Relaxed surfaces of AgPd3S4 (Cmmm)

Miller indices refer to the conventional cell with roughly a = 7.0 Å, b = 7.2 Å, c = 6.2 Å. A slab's termination, or an adsorbate's site, needn't be the most stable one. Unless it was free, the lattice is the bulk crystal's, which may come from another functional.

A (100) slab with OH added as an adsorbate (3 Ag, 1 H, 1 O, 9 Pd and 12 S atoms), relaxed in r2SCAN with the first 15 atoms held:
26
Lattice="6.2301 0 0 0 7.2538 0 0 0 24.9007" pbc="T T F"
Pd 3.115 3.486 7.038
Ag 0 7.113 7.545
S 1.583 1.818 7.704
S 4.647 1.818 7.704
S 1.583 5.154 7.704
S 4.647 5.154 7.704
Pd 0 3.486 8.018
Pd 3.115 1.63 9.448
Pd 3.115 5.344 9.448
S 1.569 1.588 11.2
S 4.661 1.588 11.2
Ag 0 3.487 11.2
S 1.569 5.386 11.2
S 4.661 5.386 11.2
Pd 0 7.114 11.2
Pd 3.046 1.552 12.969
Pd 3.099 5.497 13.01
Ag 5.373 7.176 13.838
S 1.253 5.427 14.445
S 1.231 1.68 14.49
Pd 5.996 3.514 14.579
S 4.327 1.973 14.992
Pd 2.627 3.51 14.955
S 4.357 5.109 15.015
H 1.361 7.099 15.777
O 1.431 6.126 15.925

A (100) slab with OH added as an adsorbate (3 Ag, 1 H, 1 O, 9 Pd and 12 S atoms), relaxed in r2SCAN with the first 15 atoms held:
26
Lattice="6.2301 0 0 0 7.2538 0 0 0 24.9007" pbc="T T F"
Pd 3.115 3.486 7.038
Ag 0 7.113 7.545
S 1.583 1.818 7.704
S 4.647 1.818 7.704
S 1.583 5.154 7.704
S 4.647 5.154 7.704
Pd 0 3.486 8.018
Pd 3.115 1.63 9.448
Pd 3.115 5.344 9.448
S 1.569 1.588 11.2
S 4.661 1.588 11.2
Ag 0 3.487 11.2
S 1.569 5.386 11.2
S 4.661 5.386 11.2
Pd 0 7.114 11.2
Pd 3.13 1.695 12.963
Pd 3.121 5.329 12.979
Ag 0.25 0.027 14.148
S 4.9 5.382 14.348
Pd 0.051 3.544 14.392
S 4.695 1.859 14.701
S 1.665 1.94 14.768
S 1.669 5.172 14.793
Pd 3.143 3.456 15.504
O 4.452 5.28 16.004
H 3.858 6.03 16.186

A (100) slab with O2H added as an adsorbate (3 Ag, 1 H, 2 O, 9 Pd and 12 S atoms), relaxed in r2SCAN with the first 15 atoms held:
27
Lattice="6.2301 0 0 0 7.2538 0 0 0 24.9007" pbc="T T F"
Pd 3.115 3.486 7.038
Ag 0 7.113 7.545
S 1.583 1.818 7.704
S 4.647 1.818 7.704
S 1.583 5.154 7.704
S 4.647 5.154 7.704
Pd 0 3.486 8.018
Pd 3.115 1.63 9.448
Pd 3.115 5.344 9.448
S 1.569 1.588 11.2
S 4.661 1.588 11.2
Ag 0 3.487 11.2
S 1.569 5.386 11.2
S 4.661 5.386 11.2
Pd 0 7.114 11.2
Pd 3.174 1.519 12.96
Pd 3.136 5.509 13.012
Ag 0.806 7.157 13.889
S 4.99 1.665 14.447
Pd 0.235 3.486 14.524
S 4.993 5.378 14.469
Pd 3.589 3.485 14.913
S 1.899 1.942 14.986
S 1.876 5.073 14.998
O 4.749 5.846 16.09
H 5.319 0.382 16.286
O 5.747 6.788 16.535

A (100) slab with O2H added as an adsorbate (3 Ag, 1 H, 2 O, 9 Pd and 12 S atoms), relaxed in r2SCAN with the first 15 atoms held:
27
Lattice="6.2301 0 0 0 7.2538 0 0 0 24.9007" pbc="T T F"
Pd 3.115 3.486 7.038
Ag 0 7.113 7.545
S 1.583 1.818 7.704
S 4.647 1.818 7.704
S 1.583 5.154 7.704
S 4.647 5.154 7.704
Pd 0 3.486 8.018
Pd 3.115 1.63 9.448
Pd 3.115 5.344 9.448
S 1.569 1.588 11.2
S 4.661 1.588 11.2
Ag 0 3.487 11.2
S 1.569 5.386 11.2
S 4.661 5.386 11.2
Pd 0 7.114 11.2
Pd 3.117 1.631 12.983
Pd 3.117 5.229 12.957
Pd 0.007 3.34 14.38
Ag 0.01 6.949 14.452
S 4.687 1.647 14.671
S 1.559 1.65 14.685
S 1.576 5.024 14.669
S 4.668 5.025 14.656
Pd 3.126 3.301 15.371
O 3.156 3.758 17.307
O 3.09 2.591 18.051
H 4.025 2.365 18.19

A (100) slab (3 Ag, 9 Pd and 12 S atoms), relaxed in r2SCAN with the first 15 atoms held:
24
Lattice="6.2301 0 0 0 7.2538 0 0 0 24.9007" pbc="T T F"
Pd 3.115 3.486 7.038
Ag 0 7.113 7.545
S 1.583 1.818 7.704
S 4.647 1.818 7.704
S 1.583 5.154 7.704
S 4.647 5.154 7.704
Pd 0 3.486 8.018
Pd 3.115 1.63 9.448
Pd 3.115 5.344 9.448
S 1.569 1.588 11.2
S 4.661 1.588 11.2
Ag 0 3.487 11.2
S 1.569 5.386 11.2
S 4.661 5.386 11.2
Pd 0 7.114 11.2
Pd 3.114 1.622 12.953
Pd 3.113 5.353 12.953
Pd 6.227 3.488 14.381
S 1.58 1.819 14.695
S 4.643 1.819 14.7
S 1.58 5.157 14.696
S 4.643 5.157 14.7
Ag 6.226 7.115 14.843
Pd 3.111 3.488 15.362

A (001) slab with OH added as an adsorbate (4 Ag, 1 H, 1 O, 12 Pd and 16 S atoms), relaxed in r2SCAN with the first 18 atoms held:
34
Lattice="7.0005 0 0 0 7.2538 0 0 0 26.8603" pbc="T T F"
S 3.5 1.923 7.42
S 0 2.557 7.407
S 0 4.697 7.407
S 3.5 5.331 7.42
Ag 0 0 8.621
Pd 3.5 0 8.678
Pd 1.732 2.201 8.973
Pd 5.268 2.201 8.973
Pd 1.732 5.053 8.973
Pd 5.268 5.053 8.973
S 3.5 1.737 10.471
S 3.5 5.517 10.471
S 0 2 10.594
S 0 5.254 10.594
Ag 0 0 12.141
Pd 3.5 0 12.115
Pd 0 3.627 12.245
Ag 3.5 3.627 12.219
S 3.5 1.634 13.731
S 3.5 5.652 13.782
S 0 1.89 13.917
S 0 5.384 13.902
Pd 1.838 1.48 15.44
Pd 5.163 1.48 15.44
Pd 1.772 5.847 15.402
Pd 5.228 5.847 15.402
Pd 0 3.602 15.584
Ag 3.5 3.674 15.723
S 3.5 1.09 17.043
S 0 1.705 16.955
S 0 5.517 16.954
S 3.5 6.232 16.96
H 0 3.364 18.341
O 0 2.395 18.458

A (001) slab with OH added as an adsorbate (4 Ag, 1 H, 1 O, 12 Pd and 16 S atoms), relaxed in r2SCAN with the first 18 atoms held:
34
Lattice="7.0005 0 0 0 7.2538 0 0 0 26.8603" pbc="T T F"
S 3.5 1.923 7.42
S 0 2.557 7.407
S 0 4.697 7.407
S 3.5 5.331 7.42
Ag 0 0 8.621
Pd 3.5 0 8.678
Pd 1.732 2.201 8.973
Pd 5.268 2.201 8.973
Pd 1.732 5.053 8.973
Pd 5.268 5.053 8.973
S 3.5 1.737 10.471
S 3.5 5.517 10.471
S 0 2 10.594
S 0 5.254 10.594
Ag 0 0 12.141
Pd 3.5 0 12.115
Pd 0 3.627 12.245
Ag 3.5 3.627 12.219
S 3.483 1.656 13.742
S 3.484 5.598 13.742
S 6.983 1.844 13.784
S 6.983 5.41 13.783
Pd 1.72 1.422 15.278
Pd 5.236 1.454 15.282
Pd 1.72 5.833 15.278
Pd 5.237 5.797 15.282
Pd 0.953 3.626 16.69
S 3.47 1.045 16.82
S 3.471 6.209 16.819
S 6.972 1.552 16.903
S 6.972 5.701 16.904
Ag 5.247 3.626 16.99
O 3.07 3.629 17.387
H 2.963 3.629 18.346

A (001) slab with O2H added as an adsorbate (4 Ag, 1 H, 2 O, 12 Pd and 16 S atoms), relaxed in r2SCAN with the first 18 atoms held:
35
Lattice="7.0005 0 0 0 7.2538 0 0 0 26.8603" pbc="T T F"
S 3.5 1.923 7.42
S 0 2.557 7.407
S 0 4.697 7.407
S 3.5 5.331 7.42
Ag 0 0 8.621
Pd 3.5 0 8.678
Pd 1.732 2.201 8.973
Pd 5.268 2.201 8.973
Pd 1.732 5.053 8.973
Pd 5.268 5.053 8.973
S 3.5 1.737 10.471
S 3.5 5.517 10.471
S 0 2 10.594
S 0 5.254 10.594
Ag 0 0 12.141
Pd 3.5 0 12.115
Pd 0 3.627 12.245
Ag 3.5 3.627 12.219
S 3.57 1.652 13.707
S 3.516 5.62 13.76
S 0.1 1.929 13.946
S 0.021 5.36 13.88
Pd 1.796 5.855 15.345
Pd 5.248 5.875 15.346
Pd 5.293 1.466 15.357
Pd 1.948 1.553 15.431
Pd 6.96 3.656 15.717
Ag 3.701 3.68 16.065
S 0.022 5.695 16.914
S 3.528 6.246 16.894
S 3.677 1.114 16.973
S 0.423 1.94 17.147
H 1.557 4.438 18.108
O 2.162 3.671 18.204
O 1.206 2.609 18.484

A (001) slab with O2H added as an adsorbate (4 Ag, 1 H, 2 O, 12 Pd and 16 S atoms), relaxed in r2SCAN with the first 18 atoms held:
35
Lattice="7.0005 0 0 0 7.2538 0 0 0 26.8603" pbc="T T F"
S 3.5 1.923 7.42
S 0 2.557 7.407
S 0 4.697 7.407
S 3.5 5.331 7.42
Ag 0 0 8.621
Pd 3.5 0 8.678
Pd 1.732 2.201 8.973
Pd 5.268 2.201 8.973
Pd 1.732 5.053 8.973
Pd 5.268 5.053 8.973
S 3.5 1.737 10.471
S 3.5 5.517 10.471
S 0 2 10.594
S 0 5.254 10.594
Ag 0 0 12.141
Pd 3.5 0 12.115
Pd 0 3.627 12.245
Ag 3.5 3.627 12.219
S 3.495 1.654 13.746
S 3.491 5.596 13.743
S 6.993 1.849 13.787
S 6.996 5.407 13.785
Pd 1.728 1.43 15.282
Pd 5.255 1.452 15.288
Pd 1.73 5.812 15.288
Pd 5.249 5.795 15.281
S 3.484 1.017 16.81
Pd 1.051 3.634 16.797
S 3.487 6.185 16.83
S 0 1.56 16.918
S 6.986 5.692 16.911
Ag 5.341 3.632 16.97
O 3.135 3.554 17.399
O 3.188 3.444 18.832
H 3.123 2.478 18.946

A (001) slab (4 Ag, 12 Pd and 16 S atoms), relaxed in r2SCAN with the first 18 atoms held:
32
Lattice="7.0005 0 0 0 7.2538 0 0 0 26.8603" pbc="T T F"
S 3.5 1.923 7.42
S 0 2.557 7.407
S 0 4.697 7.407
S 3.5 5.331 7.42
Ag 0 0 8.621
Pd 3.5 0 8.678
Pd 1.732 2.201 8.973
Pd 5.268 2.201 8.973
Pd 1.732 5.053 8.973
Pd 5.268 5.053 8.973
S 3.5 1.737 10.471
S 3.5 5.517 10.471
S 0 2 10.594
S 0 5.254 10.594
Ag 0 0 12.141
Pd 3.5 0 12.115
Pd 0 3.627 12.245
Ag 3.5 3.627 12.219
S 3.503 1.625 13.767
S 3.5 5.63 13.766
S 0.006 1.886 13.887
S 0.001 5.362 13.89
Pd 1.771 1.433 15.389
Pd 5.238 1.423 15.386
Pd 1.768 5.829 15.386
Pd 5.232 5.834 15.386
Ag 3.514 3.629 15.731
Pd 6.984 3.631 15.685
S 0.003 1.702 16.941
S 7 5.561 16.94
S 3.505 1.076 16.958
S 3.498 6.19 16.952
